Relaxed surfaces of MoO2Cl (Cm)

Miller indices refer to the conventional cell with roughly a = 11.2 Å, b = 3.7 Å, c = 6.5 Å, beta = 100.3°. A slab's termination, or an adsorbate's site, needn't be the most stable one. Unless it was free, the lattice is the bulk crystal's, which may come from another functional.

A (40-1) slab (10 Cl, 10 Mo and 20 O atoms, net moment 6.3 μB), relaxed in r2SCAN+rVV10 with the first 16 atoms held:
40
Lattice="3.7114 0 0 1.8557 13.2204 0 0 0 28.2055" pbc="T T F"
O 1.856 0.121 11.974
Cl 3.711 6.204 11.999
Mo 3.711 11.625 12.224
O 1.856 11.329 12.297
Cl 1.856 3.227 12.708
O 3.711 9.432 12.788
O 3.711 0.958 13.749
Mo 1.856 1.093 14.021
O 1.856 5.908 14.683
Cl 3.711 11.991 14.708
Mo 1.856 4.191 14.933
O 3.711 3.896 15.006
Cl 1.856 9.014 15.417
O 1.856 1.999 15.497
O 3.711 6.745 16.458
Mo 1.856 6.88 16.73
Cl 3.711 4.874 7.248
O 1.856 2.628 8.148
Mo 3.711 2.736 8.615
Cl 3.711 0.53 9.209
O 3.711 7.431 9.399
Mo 3.711 5.687 9.532
O 1.856 5.394 9.583
Cl 3.711 10.704 9.963
O 3.711 3.54 10.155
O 1.856 8.475 11.011
Mo 3.711 8.598 11.263
Cl 1.856 4.576 17.439
O 1.856 11.905 17.454
O 3.711 9.904 17.722
Mo 1.856 9.96 17.727
Cl 3.711 1.826 18.066
O 1.856 7.905 18.157
Mo 1.856 12.878 19.026
O 3.711 12.944 19.271
Cl 1.856 10.606 20.09
O 1.856 2.862 20.29
Mo 3.711 2.472 20.739
O 3.711 0.753 20.979
O 3.711 3.116 22.28

A (40-1) slab (10 Cl, 10 Mo and 20 O atoms, net moment 5.7 μB), relaxed in r2SCAN+rVV10 with the first 21 atoms held:
40
Lattice="3.7114 0 0 1.8557 13.2204 0 0 0 30.9145" pbc="T T F"
O 1.856 0.121 11.974
Mo 3.711 11.625 12.224
O 1.856 11.329 12.297
Cl 1.856 3.227 12.708
O 3.711 9.432 12.788
O 3.711 0.958 13.749
Mo 1.856 1.093 14.021
O 1.856 5.908 14.683
Cl 3.711 11.991 14.708
Mo 1.856 4.191 14.933
O 3.711 3.896 15.006
Cl 1.856 9.014 15.417
O 1.856 1.999 15.497
O 3.711 6.745 16.458
Mo 1.856 6.88 16.73
Cl 1.856 4.557 17.417
O 1.856 11.695 17.392
Mo 1.856 9.978 17.642
O 3.711 9.683 17.715
Cl 3.711 1.581 18.126
O 1.856 7.785 18.206
Cl 3.711 4.452 7.798
O 3.711 7.333 9.156
Mo 3.711 5.727 9.679
Cl 3.711 10.8 9.935
O 1.856 5.31 9.958
O 1.856 8.522 10.868
Mo 3.711 8.68 11.221
Cl 3.711 6.373 12.1
O 3.711 12.619 19.244
Mo 1.856 12.682 19.309
O 3.711 4.618 19.969
Cl 1.856 10.357 20.111
O 1.856 2.656 20.378
Mo 3.711 2.439 20.502
O 3.711 7.2 20.758
O 3.711 0.613 20.86
Mo 3.711 5.642 21.371
O 1.856 5.597 21.958
Cl 3.711 3.265 22.748

A (20-1) slab (6 Cl, 6 Mo and 12 O atoms, net moment 4.8 μB), relaxed in r2SCAN+rVV10 with the first 8 atoms held:
24
Lattice="3.7114 0 0 1.8557 7.9116 0 0 0 26.4074" pbc="T T F"
Cl 1.856 7.899 11.817
O 3.711 5.411 12.017
Cl 1.856 3.027 12.169
Mo 1.856 5.445 12.319
O 1.856 5.79 14.017
Mo 3.711 0.132 14.237
O 3.711 7.741 14.205
O 3.711 1.83 14.591
Cl 1.856 3.428 7.228
O 3.711 0.985 7.34
Mo 1.856 0.941 7.822
Cl 3.711 6.57 7.76
O 1.856 1.261 9.541
O 3.711 3.181 9.584
Mo 1.856 3.455 9.628
O 1.856 5.12 10.142
Cl 3.711 4.773 16.308
Mo 3.711 2.39 16.527
O 1.856 2.368 16.573
Cl 1.856 7.824 16.739
O 3.711 2.746 18.613
O 1.856 4.949 18.727
Mo 3.711 4.463 19
O 3.711 4.528 20.669

A (100) slab (4 Cl, 4 Mo and 8 O atoms, net moment 1.1 μB), relaxed in r2SCAN+rVV10 with the first 4 atoms held:
16
Lattice="3.7114 0 0 0 6.3896 0 0 0 23.8856" pbc="T T F"
O 0 4.585 10.337
Cl 0 1.326 10.991
Cl 1.856 5.321 12.895
O 1.856 2.197 13.548
Cl 0 4.524 7.286
O 0 1.389 7.935
Mo 0 6.336 8.895
O 1.856 6.097 9.094
O 1.856 2.899 9.191
Mo 0 3.137 9.384
Mo 1.856 0.746 14.5
O 0 0.51 14.691
O 0 3.71 14.796
Mo 1.856 3.949 14.991
O 1.856 5.391 15.952
Cl 1.856 2.134 16.598

A (201) slab (6 Cl, 6 Mo and 12 O atoms, net moment 4.8 μB), relaxed in r2SCAN+rVV10 with the first 8 atoms held:
24
Lattice="3.7114 0 0 -1.8557 9.121 0 0 0 24.951" pbc="T T F"
O 1.856 0.272 11.217
O 0 5.402 11.29
O 1.856 7.363 11.35
Mo 0 7.666 11.353
Cl 0 2.425 12.782
Mo 0 4.845 12.933
O 1.856 4.776 13.23
Cl 0 7.224 13.734
O 1.856 3.642 5.467
Mo 1.856 3.399 7.119
O 1.856 1.651 7.318
O 0 3.858 7.449
Cl 0 7.717 8.851
O 0 1.025 9.299
Mo 1.856 1.042 9.347
Cl 1.856 3.386 9.832
O 0 4.255 15.059
O 0 0.326 15.18
Mo 0 2.533 15.342
O 1.856 2.249 15.351
Cl 1.856 6.675 16.707
Mo 1.856 8.954 16.856
O 0 8.95 17.338
Cl 0 2.238 17.728
